Relaxed structures from a DFT study of one Ru atom on free-standing monolayer 1H-WSe2 with O in place of one Se of the upper face

They can include metastable forms and reference structures, such as a clean host or a free molecule. Learned potentials proposed many of the starting structures, and made any amorphous part.

A slab (ORuSe53W27), relaxed in r2SCAN+rVV10:
82
Lattice="14.8463 8.5715 0 -14.8463 8.5715 0 0 0 17" pbc="T T F"
Se -0.001 17.119 6.296
Se -1.665 2.856 6.428
Se 1.662 2.856 6.428
Se -6.602 5.716 6.485
Se -3.305 5.714 6.476
Se -0.001 5.724 6.458
Se 3.302 5.714 6.476
Se 6.6 5.716 6.485
Se -11.552 8.576 6.452
Se -8.256 8.578 6.487
Se -4.952 8.575 6.491
Se -1.652 8.575 6.491
Se 1.649 8.575 6.491
Se 4.949 8.575 6.49
Se 8.253 8.578 6.487
Se 11.549 8.576 6.452
Se -9.891 11.427 6.476
Se -6.591 11.431 6.493
Se -3.284 11.439 6.502
Se -0.001 11.417 6.494
Se 3.281 11.439 6.502
Se 6.588 11.431 6.492
Se 9.889 11.427 6.476
Se -4.943 14.285 6.481
Se -1.609 14.29 6.517
Se 1.606 14.29 6.517
Se 4.941 14.285 6.481
W -1.577 0.932 8.049
W 1.575 0.932 8.049
W -3.293 3.796 8.129
W -0.001 3.794 8.095
W 3.29 3.796 8.129
W -11.554 6.683 8.14
W -8.255 6.67 8.147
W -4.949 6.663 8.149
W -1.65 6.656 8.14
W 1.647 6.656 8.14
W 4.946 6.663 8.149
W 8.252 6.67 8.147
W 11.551 6.683 8.141
W -9.922 9.527 8.143
W 9.92 9.527 8.143
W -0.001 15.376 8.147
W -6.599 3.809 8.15
W 6.597 3.809 8.15
W -6.605 9.525 8.156
W -3.301 9.523 8.158
W -0.001 9.519 8.165
W 3.299 9.523 8.158
W 6.602 9.525 8.156
W -4.943 12.391 8.16
W -1.615 12.366 8.173
W 1.612 12.366 8.173
W 4.94 12.391 8.16
O -0.001 0.102 9.117
Se -1.613 2.8 9.762
Se 1.611 2.8 9.762
Se -4.935 2.855 9.807
Se 4.932 2.855 9.807
Se -9.901 5.732 9.814
Se -6.602 5.716 9.814
Se -3.293 5.693 9.805
Se -0.001 5.681 9.79
Se 3.29 5.693 9.805
Se 6.599 5.716 9.814
Se 9.898 5.732 9.814
Se -11.647 8.591 9.781
Se -8.272 8.576 9.813
Se -4.954 8.566 9.82
Se -1.654 8.553 9.818
Se 1.651 8.553 9.818
Se 4.951 8.566 9.82
Se 8.27 8.576 9.813
Se 11.644 8.591 9.781
Se -6.6 11.432 9.82
Se -3.295 11.427 9.826
Se 3.292 11.427 9.826
Se 6.597 11.432 9.82
Se -0.001 11.413 9.855
Se -1.736 14.278 9.902
Se 1.734 14.278 9.902
Ru -0.001 15.729 10.704

A slab (ORuSe53W27), relaxed in r2SCAN+rVV10:
82
Lattice="14.8463 8.5715 0 -14.8463 8.5715 0 0 0 17" pbc="T T F"
Se 0.143 0.083 6.485
Se -1.666 2.862 6.738
Se 1.71 2.942 6.682
Se -11.444 8.583 6.681
Se 1.645 14.27 6.738
Se 5.001 2.888 6.764
Se -9.869 5.701 6.77
Se -6.573 5.693 6.818
Se -3.292 5.679 6.836
Se 0.002 5.747 6.77
Se 6.621 5.738 6.849
Se 3.32 5.763 6.782
Se -8.196 8.567 6.782
Se -4.924 8.56 6.83
Se -1.651 8.584 6.834
Se 1.643 8.606 6.818
Se 4.951 8.599 6.83
Se -6.568 11.438 6.849
Se 6.608 11.423 6.834
Se 3.271 11.454 6.836
Se 9.913 5.724 6.95
Se 8.271 8.562 6.897
Se 9.909 11.379 6.865
Se -3.297 11.455 6.897
Se -0.038 11.465 6.865
Se 11.58 8.49 7.044
Se -1.705 14.357 7.043
W -1.332 0.917 8.319
W 1.715 0.991 8.268
W 0.128 15.531 8.319
W 0.019 3.805 8.387
W 3.326 3.829 8.412
W -11.542 6.687 8.387
W -9.868 9.539 8.412
W -6.591 3.806 8.504
W -3.273 3.759 8.501
W 6.597 3.809 8.488
W -4.937 6.649 8.493
W -8.242 6.666 8.455
W -1.632 6.654 8.475
W 1.651 6.673 8.455
W 4.938 6.686 8.487
W -6.588 9.506 8.487
W -3.301 9.506 8.517
W 0 9.534 8.504
W 3.289 9.544 8.493
W 6.582 9.533 8.517
W 1.619 12.43 8.501
W 4.946 12.404 8.475
W 8.224 6.652 8.573
W 9.876 9.528 8.589
W -4.974 12.369 8.573
W -1.658 12.362 8.588
W 11.421 6.595 8.796
O 0.257 0.149 9.396
Se 1.666 2.817 10.025
Se -11.574 8.607 10.025
Se -1.546 2.743 10.083
Se 4.927 2.845 10.107
Se -6.609 5.722 10.149
Se -3.268 5.683 10.147
Se 0.02 5.668 10.106
Se 3.282 5.699 10.119
Se -9.929 5.757 10.106
Se -8.27 8.566 10.119
Se 1.65 8.56 10.149
Se 3.287 11.473 10.147
Se 1.602 14.434 10.083
Se -4.94 2.89 10.196
Se 6.531 5.697 10.181
Se -4.954 8.54 10.166
Se -1.636 8.543 10.163
Se 4.918 8.584 10.166
Se 8.175 8.579 10.222
Se -6.648 11.381 10.181
Se -3.329 11.363 10.222
Se 0.033 11.421 10.196
Se 6.58 11.456 10.163
Se 9.733 5.62 10.331
Ru 13.442 7.762 10.376
Se 11.232 8.536 10.515
Se -1.837 14.033 10.514

A slab (ORuSe53W27), relaxed in r2SCAN+rVV10:
82
Lattice="14.8463 8.5715 0 -14.8463 8.5715 0 0 0 17" pbc="T T F"
Se 14.842 8.57 6.111
Se -1.664 2.83 6.308
Se 1.663 2.849 6.281
Se 4.964 2.867 6.322
Se -6.597 5.714 6.332
Se -3.301 5.697 6.336
Se -0.003 5.719 6.307
Se 3.302 5.712 6.323
Se -11.548 8.588 6.281
Se -8.249 8.576 6.323
Se -4.944 8.571 6.348
Se -1.658 8.571 6.343
Se 1.649 8.574 6.332
Se 4.95 8.577 6.348
Se -0.014 11.432 6.345
Se 3.283 11.436 6.336
Se 6.593 11.422 6.343
Se 9.893 11.416 6.345
Se 1.619 14.288 6.308
Se 4.951 14.282 6.307
Se 6.61 5.722 6.355
Se 9.935 5.737 6.431
Se 11.552 8.538 6.402
Se 8.251 8.572 6.356
Se -6.587 11.436 6.355
Se -3.298 11.432 6.356
Se -1.677 14.307 6.402
W -1.512 0.9 7.933
W 1.565 0.904 7.893
W 0.008 3.795 7.95
W -11.556 6.682 7.949
W 0.023 15.385 7.933
W -6.605 3.815 8.002
W -3.291 3.786 8
W 3.293 3.791 7.976
W 6.596 3.809 8.013
W -8.259 6.669 7.985
W -4.947 6.657 8.004
W -1.647 6.652 7.994
W 1.645 6.657 7.985
W 4.935 6.664 8.004
W 8.234 6.695 8.039
W -9.917 9.529 7.976
W -6.608 9.515 8.004
W -3.298 9.525 8.022
W 0.001 9.516 8.002
W 3.291 9.531 8.004
W 6.6 9.525 8.022
W 9.88 9.529 8.027
W -4.931 12.356 8.039
W -1.654 12.365 8.026
W 1.632 12.401 7.999
W 4.936 12.392 7.994
W 11.564 6.677 8.119
O 0.038 0.022 8.965
Se -1.586 2.803 9.626
Se 1.619 2.78 9.607
Se -9.925 5.736 9.642
Se 0.005 5.681 9.642
Se -11.63 8.584 9.607
Se 1.634 14.368 9.626
Se 4.927 2.845 9.655
Se -4.954 2.875 9.674
Se -6.612 5.722 9.663
Se -3.289 5.692 9.664
Se 3.279 5.689 9.655
Se 6.567 5.715 9.681
Se -8.281 8.568 9.655
Se -4.956 8.559 9.673
Se -1.643 8.552 9.669
Se 1.648 8.557 9.663
Se 4.934 8.572 9.673
Se 8.25 8.586 9.71
Se 11.643 8.744 9.734
Se -6.614 11.402 9.681
Se -3.286 11.424 9.71
Se 0.013 11.416 9.674
Se 3.285 11.45 9.664
Se 6.584 11.445 9.669
Se -1.453 14.283 9.733
Se 9.766 5.639 9.792
Ru 11.577 6.684 10.889

A slab (ORuSe53W27), relaxed in r2SCAN+rVV10:
82
Lattice="14.8463 8.5715 0 -14.8463 8.5715 0 0 0 17" pbc="T T F"
Se -0.006 0.026 6.296
Se -11.527 8.598 6.429
Se 1.656 14.288 6.428
Se -1.653 2.833 6.519
Se -4.946 2.877 6.495
Se 1.666 2.866 6.454
Se 4.965 2.879 6.477
Se -9.875 5.724 6.459
Se -6.581 5.728 6.492
Se -3.284 5.709 6.503
Se 0.009 5.723 6.482
Se 3.315 5.72 6.488
Se 6.618 5.735 6.494
Se 9.913 5.736 6.482
Se -8.233 8.59 6.477
Se -4.931 8.585 6.492
Se -1.638 8.577 6.494
Se 1.663 8.583 6.486
Se 4.965 8.583 6.492
Se 8.279 8.595 6.504
Se 11.585 8.621 6.519
Se -6.582 11.445 6.486
Se -3.277 11.446 6.487
Se 0.008 11.437 6.477
Se 3.31 11.439 6.477
Se 6.615 11.44 6.492
Se -1.631 14.301 6.453
W -13.237 9.485 8.049
W 0.033 15.326 8.049
W -1.516 0.897 8.148
W 0.026 3.811 8.142
W 3.304 3.801 8.145
W -11.547 6.689 8.096
W -8.244 6.686 8.141
W 1.663 6.675 8.149
W -9.9 9.538 8.13
W -4.929 12.398 8.148
W -1.621 12.414 8.144
W 1.655 12.409 8.13
W 4.954 12.401 8.141
W -3.269 15.249 8.142
W -6.589 3.826 8.166
W -3.317 3.8 8.173
W 6.612 3.824 8.152
W -4.935 6.683 8.159
W -1.631 6.67 8.161
W 4.96 6.676 8.157
W 8.273 6.683 8.162
W -6.589 9.539 8.151
W -3.282 9.542 8.157
W 0.014 9.539 8.152
W 3.31 9.541 8.151
W 6.61 9.538 8.16
W 9.916 9.577 8.175
O -14.743 8.534 9.118
Se 1.631 2.776 9.782
Se 4.953 2.859 9.808
Se -9.913 5.745 9.791
Se -6.599 5.741 9.82
Se -3.29 5.724 9.827
Se 0.028 5.718 9.816
Se 3.305 5.706 9.815
Se 6.615 5.727 9.821
Se -11.602 8.582 9.763
Se -8.256 8.59 9.806
Se -4.938 8.592 9.821
Se -1.633 8.585 9.821
Se 1.663 8.584 9.815
Se 4.956 8.585 9.821
Se 8.263 8.592 9.828
Se -6.582 11.444 9.815
Se 6.594 11.45 9.82
Se -3.27 11.461 9.814
Se 0.019 11.458 9.808
Se 3.299 11.46 9.806
Se -4.919 14.293 9.815
Se -1.569 14.376 9.781
Se 1.632 14.361 9.763
Se -4.949 2.88 9.857
Se -1.601 2.951 9.903
Se 11.511 8.516 9.904
Ru -1.21 0.722 10.704

A slab (ORuSe53W27), relaxed in r2SCAN+rVV10:
82
Lattice="14.8463 8.5715 0 -14.8463 8.5715 0 0 0 17" pbc="T T F"
Ru -1.695 0.978 6.147
Se -14.67 8.469 7.085
Se -1.661 3.029 7.326
Se 11.392 8.494 7.326
Se 1.683 2.855 7.412
Se -11.519 8.588 7.45
Se -1.632 14.258 7.412
Se 1.649 14.253 7.45
Se -4.977 2.873 7.454
Se -9.891 5.71 7.489
Se -6.607 5.726 7.513
Se -3.321 5.739 7.494
Se 0.018 5.75 7.474
Se 3.306 5.719 7.505
Se 6.592 5.714 7.511
Se -8.246 8.575 7.513
Se -4.955 8.578 7.524
Se -1.653 8.576 7.511
Se 1.655 8.578 7.518
Se 4.94 8.573 7.524
Se 8.215 8.577 7.494
Se -9.88 11.433 7.496
Se -6.601 11.42 7.518
Se -3.301 11.419 7.505
Se 0.005 11.41 7.496
Se 3.297 11.424 7.513
Se 6.583 11.429 7.513
Se -4.971 14.252 7.474
W -1.548 0.893 8.891
W 1.552 0.915 9.014
W -0.016 15.34 9.014
W -3.324 3.791 9.118
W 0.034 3.789 9.08
W 3.292 3.787 9.141
W -11.568 6.678 9.115
W 9.901 9.554 9.118
W -1.634 12.398 9.141
W -3.266 15.218 9.08
W -6.6 3.81 9.162
W 6.598 3.81 9.179
W -8.264 6.671 9.175
W -4.953 6.668 9.182
W -1.648 6.655 9.156
W 1.651 6.662 9.17
W 4.947 6.663 9.183
W 8.258 6.67 9.156
W -9.913 9.531 9.158
W -6.606 9.524 9.19
W -3.297 9.527 9.183
W -0.001 9.523 9.179
W 3.295 9.53 9.19
W 6.594 9.526 9.182
W -4.945 12.381 9.17
W 1.635 12.39 9.158
W 4.937 12.392 9.175
O -0.044 0.025 9.977
Se -1.604 2.718 10.663
Se 11.69 8.601 10.663
Se -4.93 2.845 10.81
Se 1.6 2.762 10.752
Se 4.927 2.852 10.829
Se -9.943 5.74 10.823
Se -6.609 5.711 10.839
Se -3.286 5.674 10.817
Se -0.004 5.658 10.801
Se 3.286 5.681 10.831
Se 6.614 5.721 10.839
Se 9.943 5.745 10.801
Se -11.663 8.586 10.76
Se -8.281 8.574 10.843
Se -1.648 8.554 10.839
Se 1.643 8.563 10.848
Se 8.289 8.579 10.817
Se -6.594 11.437 10.848
Se -0.007 11.449 10.829
Se 6.596 11.439 10.839
Se -3.277 11.455 10.831
Se 3.28 11.455 10.843
Se -1.593 14.375 10.752
Se 1.579 14.378 10.76
Se -4.948 8.571 10.853
Se 4.949 8.57 10.853

A slab (ORuSe53W27), relaxed in r2SCAN+rVV10:
82
Lattice="14.8463 8.5715 0 -14.8463 8.5715 0 0 0 17" pbc="T T F"
Ru 0 2.056 5.922
Se -0.001 0.064 7.479
Se -1.596 2.814 7.705
Se 1.594 2.814 7.706
Se -4.948 2.857 7.713
Se 4.946 2.857 7.713
Se -9.901 5.715 7.704
Se -6.598 5.715 7.723
Se -3.292 5.704 7.727
Se -0.001 5.695 7.728
Se 3.29 5.704 7.727
Se 6.595 5.715 7.723
Se 9.898 5.715 7.703
Se -11.569 8.594 7.691
Se -8.258 8.574 7.721
Se -4.948 8.568 7.728
Se -1.65 8.561 7.732
Se 1.647 8.561 7.733
Se 4.946 8.568 7.728
Se 8.255 8.574 7.72
Se 11.566 8.594 7.691
Se -6.598 11.426 7.721
Se -3.294 11.428 7.718
Se -0.001 11.42 7.713
Se 3.292 11.428 7.718
Se 6.596 11.426 7.721
Se -1.636 14.286 7.677
Se 1.634 14.286 7.677
W -11.569 6.681 9.348
W 11.567 6.681 9.348
W -13.29 9.448 9.333
W 13.288 9.448 9.332
W -0.001 15.344 9.281
W -3.293 3.786 9.376
W -0.002 3.804 9.415
W 3.292 3.787 9.376
W -8.26 6.667 9.381
W -4.945 6.66 9.391
W -1.642 6.652 9.398
W 1.64 6.651 9.398
W 4.943 6.66 9.391
W 8.258 6.667 9.381
W -9.924 9.526 9.376
W -6.605 9.522 9.388
W -3.298 9.527 9.391
W -0.001 9.525 9.392
W 3.296 9.528 9.391
W 6.602 9.522 9.388
W 9.922 9.526 9.376
W -8.25 12.377 9.384
W -4.942 12.387 9.379
W -1.637 12.398 9.37
W 1.635 12.397 9.37
W 4.939 12.387 9.379
W 8.248 12.378 9.384
O -0.001 17.119 10.33
Se -1.628 2.769 11.034
Se 1.626 2.769 11.034
Se 4.938 2.85 11.047
Se -6.607 5.713 11.049
Se 6.604 5.713 11.049
Se -11.62 8.566 11.026
Se -8.273 8.572 11.046
Se 8.27 8.572 11.046
Se 11.617 8.566 11.026
Se -6.594 11.432 11.048
Se -0.001 11.447 11.045
Se 3.283 11.45 11.045
Se 6.592 11.432 11.048
Se 9.906 11.422 11.047
Se -3.285 11.45 11.045
Se -4.92 14.3 11.033
Se 4.917 14.3 11.034
Se -1.594 14.359 11.001
Se 1.591 14.359 11.001
Se -3.296 5.686 11.054
Se -0.001 5.704 11.078
Se 3.294 5.686 11.054
Se -4.951 8.57 11.054
Se -1.651 8.569 11.057
Se 1.649 8.569 11.057
Se 4.949 8.57 11.054

A slab (ORuSe53W27, net moment 2 μB), relaxed in r2SCAN+rVV10:
82
Lattice="14.8463 8.5715 0 -14.8463 8.5715 0 0 0 17" pbc="T T F"
Se -0.001 0.166 6.426
Se -1.679 2.896 6.711
Se 1.677 2.896 6.711
Se -4.946 2.855 6.77
Se 4.944 2.854 6.77
Se -6.579 5.71 6.78
Se -3.282 5.743 6.782
Se 3.28 5.743 6.782
Se 6.577 5.71 6.78
Se -0.001 5.768 6.78
Se -11.537 8.531 6.792
Se 11.535 8.531 6.792
Se -8.252 8.576 6.793
Se -4.935 8.585 6.829
Se 4.932 8.585 6.829
Se 8.25 8.576 6.792
Se -6.594 11.424 6.817
Se 6.591 11.424 6.817
Se -1.623 8.635 6.883
Se 1.621 8.635 6.884
Se -3.272 11.445 6.916
Se 3.27 11.445 6.916
Se -4.963 14.264 6.855
Se 4.961 14.264 6.856
Se -1.682 14.26 7.001
Se 1.68 14.259 7.002
Se -0.001 11.546 7.133
W -1.572 0.967 8.319
W 1.57 0.967 8.319
W -0.001 15.601 8.339
W -3.292 3.815 8.425
W -0.001 3.814 8.384
W 3.289 3.814 8.426
W -9.922 9.536 8.449
W 9.919 9.536 8.448
W -6.574 3.804 8.453
W 6.571 3.804 8.453
W -8.201 6.671 8.46
W -4.937 6.651 8.459
W -1.649 6.672 8.48
W 1.647 6.672 8.48
W 4.934 6.651 8.459
W 8.198 6.671 8.46
W -6.62 9.516 8.477
W -3.319 9.509 8.544
W 3.317 9.509 8.544
W 6.618 9.516 8.477
W -4.988 12.347 8.536
W 4.986 12.347 8.537
W -11.465 6.674 8.562
W 11.463 6.674 8.562
W -0.001 9.517 8.616
W -1.83 12.355 8.782
W 1.828 12.355 8.782
O -0.002 0.176 9.36
Se -1.609 2.815 10.049
Se 1.607 2.815 10.049
Ru -0.002 14.144 9.98
Se -4.915 2.86 10.111
Se 4.912 2.86 10.111
Se -6.562 5.699 10.126
Se -3.289 5.685 10.123
Se -0.001 5.67 10.111
Se 3.287 5.685 10.124
Se 6.56 5.699 10.126
Se -11.644 8.645 10.099
Se -8.281 8.578 10.129
Se 8.279 8.578 10.128
Se 11.642 8.645 10.098
Se -9.739 5.711 10.169
Se 9.737 5.711 10.168
Se -4.997 8.522 10.153
Se -1.676 8.52 10.214
Se 1.674 8.52 10.214
Se 4.995 8.521 10.153
Se -6.677 11.406 10.155
Se 6.675 11.406 10.155
Se -3.478 11.299 10.306
Se 3.476 11.298 10.307
Se -0.001 11.388 10.354
Se -2.253 14.143 10.574
Se 2.25 14.143 10.573

A slab (ORuSe53W27, net moment 2 μB), relaxed in r2SCAN+rVV10:
82
Lattice="14.8463 8.5715 0 -14.8463 8.5715 0 0 0 17" pbc="T T F"
Se 0.058 0.28 6.632
Se 1.678 3.2 6.715
Se -1.674 2.942 6.888
Se 4.916 2.859 6.93
Se -3.337 5.717 6.939
Se 3.328 5.819 6.939
Se -0.04 5.85 6.907
Se 11.626 8.54 6.935
Se -11.653 8.557 6.945
Se -3.477 11.282 6.904
Se -1.822 14.072 6.878
Se 1.749 14.154 6.891
Se 5.046 14.177 6.884
Se -6.604 5.66 6.969
Se 6.592 5.702 6.957
Se -8.321 8.529 6.956
Se -5.041 8.505 6.966
Se 8.294 8.535 6.975
Se -1.712 8.579 6.958
Se 1.647 8.607 6.957
Se 4.989 8.571 6.976
Se -6.684 11.377 6.962
Se -0.069 11.381 7.017
Se 3.341 11.361 6.95
Se 6.629 11.37 6.981
Se 9.906 11.382 6.961
Se -4.992 14.223 6.977
W 1.554 1.465 8.419
W -1.531 1.014 8.498
W 0.015 3.937 8.529
W 1.13 16.135 8.469
W -3.299 3.816 8.599
W 6.539 3.795 8.622
W 3.273 3.894 8.572
W -8.268 6.613 8.63
W -4.979 6.617 8.634
W 8.235 6.631 8.636
W -1.703 6.687 8.611
W 1.639 6.714 8.606
W 4.973 6.68 8.634
W -9.979 9.524 8.59
W -6.687 9.471 8.632
W -3.406 9.46 8.636
W -0.036 9.48 8.633
W 3.321 9.5 8.644
W 6.647 9.484 8.649
W 9.978 9.473 8.621
W -1.94 12.203 8.627
W -5.026 12.283 8.631
W 1.737 12.288 8.636
W 4.974 12.331 8.643
W 8.266 12.332 8.639
Ru -0.172 14.232 8.591
W 3.496 15.058 8.598
W -3.284 15.17 8.601
O 0.119 0.402 9.522
Se -11.792 8.58 10.123
Se -1.589 2.866 10.205
Se 11.752 8.551 10.219
Se 4.865 2.845 10.259
Se 1.608 3.041 10.298
Se -6.606 5.666 10.303
Se -3.311 5.688 10.293
Se 6.588 5.688 10.307
Se -0.032 5.77 10.257
Se 3.295 5.76 10.275
Se -8.363 8.543 10.28
Se -5.044 8.503 10.306
Se 8.324 8.534 10.301
Se -1.706 8.553 10.298
Se 1.638 8.573 10.302
Se 4.982 8.557 10.314
Se -6.695 11.381 10.297
Se -0.074 11.383 10.255
Se 3.331 11.369 10.337
Se 6.633 11.378 10.312
Se 9.948 11.38 10.283
Se -1.799 14.103 10.323
Se -4.964 14.236 10.27
Se 1.708 14.218 10.301
Se -3.471 11.29 10.362
Se 5.011 14.21 10.368

A slab (ORuSe53W27, net moment 2 μB), relaxed in r2SCAN+rVV10:
82
Lattice="14.8463 8.5715 0 -14.8463 8.5715 0 0 0 17" pbc="T T F"
Se -2.012 14.055 6.387
Se 1.661 2.911 6.741
Se 9.769 5.669 6.741
Se 11.582 8.6 6.748
Se -3.404 11.326 6.745
Se -1.65 2.865 6.783
Se -6.624 5.696 6.847
Se -3.32 5.709 6.792
Se -0.013 5.74 6.781
Se 3.29 5.716 6.815
Se 6.549 5.676 6.805
Se -5.019 8.534 6.816
Se -14.811 8.579 6.762
Se -1.678 8.569 6.777
Se 1.645 8.579 6.795
Se 4.954 8.565 6.809
Se 8.245 8.558 6.79
Se -6.684 11.371 6.813
Se 0.042 11.433 6.792
Se 6.596 11.417 6.838
Se 9.892 11.415 6.801
Se -8.329 8.547 6.89
Se -9.943 11.371 6.867
Se 3.311 11.432 6.871
Se 1.732 14.262 6.928
Se 4.947 14.271 6.884
Se -11.624 8.513 7.015
Ru -0.368 15.003 7.953
W -1.737 12.371 8.327
W -3.324 15.171 8.303
W -1.565 0.969 8.429
W 0.012 3.841 8.45
W -1.669 6.674 8.45
W -0.029 9.521 8.445
W 9.925 9.491 8.442
W -5.007 12.342 8.423
W 1.538 1.188 8.538
W -3.298 3.805 8.457
W 3.263 3.822 8.498
W 6.558 3.791 8.499
W -8.245 6.64 8.549
W -4.954 6.644 8.486
W 8.207 6.648 8.451
W 1.63 6.681 8.462
W 4.94 6.663 8.477
W -6.642 9.495 8.512
W -3.343 9.482 8.454
W 3.303 9.493 8.48
W 6.616 9.499 8.48
W 8.26 12.349 8.495
W 4.987 12.363 8.545
W -9.947 9.513 8.578
W 1.667 12.37 8.551
W 3.396 15.102 8.7
W 0.867 15.914 9.564
O 0.007 0.504 9.745
Se -1.628 14.303 9.926
Se 11.642 8.501 10.037
Se -1.642 2.858 10.105
Se -3.288 5.7 10.133
Se -0.027 5.741 10.12
Se 3.28 5.747 10.142
Se 6.585 5.708 10.147
Se 8.286 8.54 10.126
Se -1.672 8.573 10.119
Se 1.614 8.578 10.129
Se 4.961 8.552 10.147
Se -6.615 11.423 10.148
Se -3.326 11.424 10.068
Se -0.091 11.444 10.082
Se 9.933 11.38 10.128
Se -4.94 14.273 10.053
Se 4.91 2.88 10.193
Se 1.61 2.999 10.231
Se -6.556 5.675 10.174
Se -4.964 8.549 10.153
Se -8.267 8.558 10.217
Se 3.332 11.341 10.17
Se 6.643 11.371 10.176
Se -9.754 5.634 10.294
Se -11.683 8.599 10.261
Se 1.984 13.995 10.613

A slab (ORuSe53W27, net moment 2 μB), relaxed in r2SCAN+rVV10:
82
Lattice="14.8463 8.5715 0 -14.8463 8.5715 0 0 0 17" pbc="T T F"
Se 0.182 0.609 6.472
Se -2.103 13.795 6.636
Se 11.522 8.598 6.81
Se -1.677 3.056 6.877
Se 9.687 5.609 6.902
Se -4.965 2.894 6.999
Se 1.752 3.001 7.008
Se -11.484 8.585 7.042
Se 8.211 8.565 7.004
Se -9.888 5.716 7.095
Se -6.604 5.718 7.094
Se 3.313 5.746 7.099
Se 6.54 5.695 7.081
Se -3.316 5.76 7.077
Se 0.018 5.783 7.059
Se -4.981 8.535 7.12
Se -8.249 8.559 7.113
Se -1.655 8.56 7.104
Se 1.664 8.571 7.099
Se 4.944 8.57 7.089
Se -3.402 11.265 7.056
Se -9.884 11.428 7.1
Se -6.653 11.368 7.091
Se 0.026 11.372 7.056
Se 3.305 11.424 7.099
Se 6.59 11.433 7.075
Se 1.636 14.29 7.093
Ru -1.009 15.801 7.079
W -1.504 1.086 8.355
W -3.42 15.097 8.405
W 1.643 1.019 8.566
W 9.929 9.517 8.592
W -1.691 12.268 8.642
W -3.283 3.803 8.673
W 0.001 3.828 8.65
W -11.544 6.684 8.747
W 8.24 6.652 8.68
W 6.615 9.517 8.725
W -4.99 12.365 8.697
W 1.63 12.375 8.743
W 8.261 12.367 8.727
W 3.324 3.838 8.76
W 6.59 3.803 8.766
W -4.96 6.645 8.778
W -8.243 6.657 8.773
W -1.647 6.658 8.753
W 1.659 6.674 8.766
W 4.946 6.678 8.771
W -9.903 9.526 8.766
W -6.616 9.498 8.791
W -3.325 9.469 8.783
W 0.009 9.51 8.76
W 3.311 9.519 8.765
W 4.953 12.384 8.758
W 0.243 15.398 8.84
O 0.044 0.129 9.494
Se 11.736 8.51 10.04
Se -1.636 14.328 10.149
Se -1.603 2.746 10.268
Se 1.609 2.815 10.334
Se 8.339 8.571 10.325
Se 9.95 11.356 10.327
Se -4.892 14.314 10.302
Se 4.946 2.856 10.439
Se -9.901 5.723 10.423
Se -6.596 5.669 10.432
Se -3.285 5.654 10.403
Se 0.002 5.669 10.393
Se 3.301 5.721 10.446
Se 6.63 5.732 10.407
Se -1.64 8.547 10.436
Se -11.652 8.614 10.371
Se 1.658 8.573 10.437
Se 4.983 8.586 10.426
Se -6.591 11.435 10.424
Se -3.315 11.435 10.381
Se -0.04 11.438 10.389
Se 3.292 11.43 10.413
Se 6.622 11.412 10.401
Se -4.964 8.539 10.463
Se -8.275 8.556 10.451
Se 1.742 14.245 10.528

A slab (ORuSe53W27, net moment 2 μB), relaxed in r2SCAN+rVV10:
82
Lattice="14.8463 8.5715 0 -14.8463 8.5715 0 0 0 17" pbc="T T F"
Se 11.3 8.455 6.52
Se -4.962 2.898 6.794
Se -9.879 5.704 6.802
Se -6.596 5.73 6.806
Se 6.556 5.694 6.838
Se 4.91 8.537 6.831
Se -14.835 8.57 6.777
Se -11.509 8.572 6.798
Se -8.246 8.584 6.834
Se -4.943 8.597 6.824
Se 8.17 8.56 6.789
Se -6.623 11.429 6.826
Se -3.293 11.437 6.82
Se -0.002 11.422 6.828
Se 3.297 11.406 6.807
Se 6.582 11.415 6.795
Se -4.983 14.242 6.797
Se -1.597 14.288 6.792
Se 1.677 14.269 6.803
Se 4.907 2.858 6.882
Se -1.652 2.975 6.87
Se 0.005 5.691 6.924
Se 3.264 5.668 6.898
Se -3.294 5.752 6.862
Se 1.637 8.549 6.865
Se -1.645 8.569 6.856
Se 1.581 2.802 7.046
W 12.9 9.434 8.161
W 11.546 6.687 8.397
W 9.859 9.524 8.408
W -3.348 3.855 8.525
W -11.507 6.665 8.477
W -8.241 6.662 8.479
W -4.969 6.7 8.491
W 4.93 6.653 8.525
W 8.228 6.66 8.464
W -9.893 9.503 8.522
W -6.592 9.536 8.495
W -3.298 9.549 8.502
W -0.005 9.538 8.516
W 3.295 9.524 8.502
W 6.563 9.518 8.474
W -8.254 12.372 8.516
W -4.956 12.37 8.482
W -1.646 12.411 8.48
W 1.668 12.37 8.479
W 4.948 12.366 8.468
W 8.225 12.383 8.46
W 0.083 15.253 8.464
W 3.298 3.79 8.593
W -1.642 6.695 8.553
W 1.648 6.673 8.567
W -13.072 9.319 8.598
W -0.059 3.907 8.72
O 0.518 16.807 9.742
Ru -0.569 1.29 9.797
Se -6.609 5.706 10.145
Se 9.919 5.733 10.103
Se 8.24 8.574 10.113
Se 11.529 8.577 10.064
Se 6.59 11.423 10.136
Se 9.845 11.405 10.12
Se 1.688 14.263 10.141
Se 4.97 14.258 10.14
Se -1.619 14.374 10.101
Se 3.307 5.716 10.233
Se 6.611 5.717 10.168
Se -3.357 5.782 10.181
Se -8.218 8.555 10.161
Se -4.951 8.598 10.164
Se -1.662 8.62 10.192
Se 1.654 8.613 10.193
Se 4.944 8.575 10.169
Se -9.868 11.406 10.21
Se -6.589 11.434 10.168
Se 3.31 11.433 10.154
Se -3.291 11.467 10.157
Se -0.001 11.464 10.154
Se 1.675 2.781 10.291
Se 0.012 5.843 10.294
Se -11.435 8.481 10.255
Se -1.77 3.253 10.48
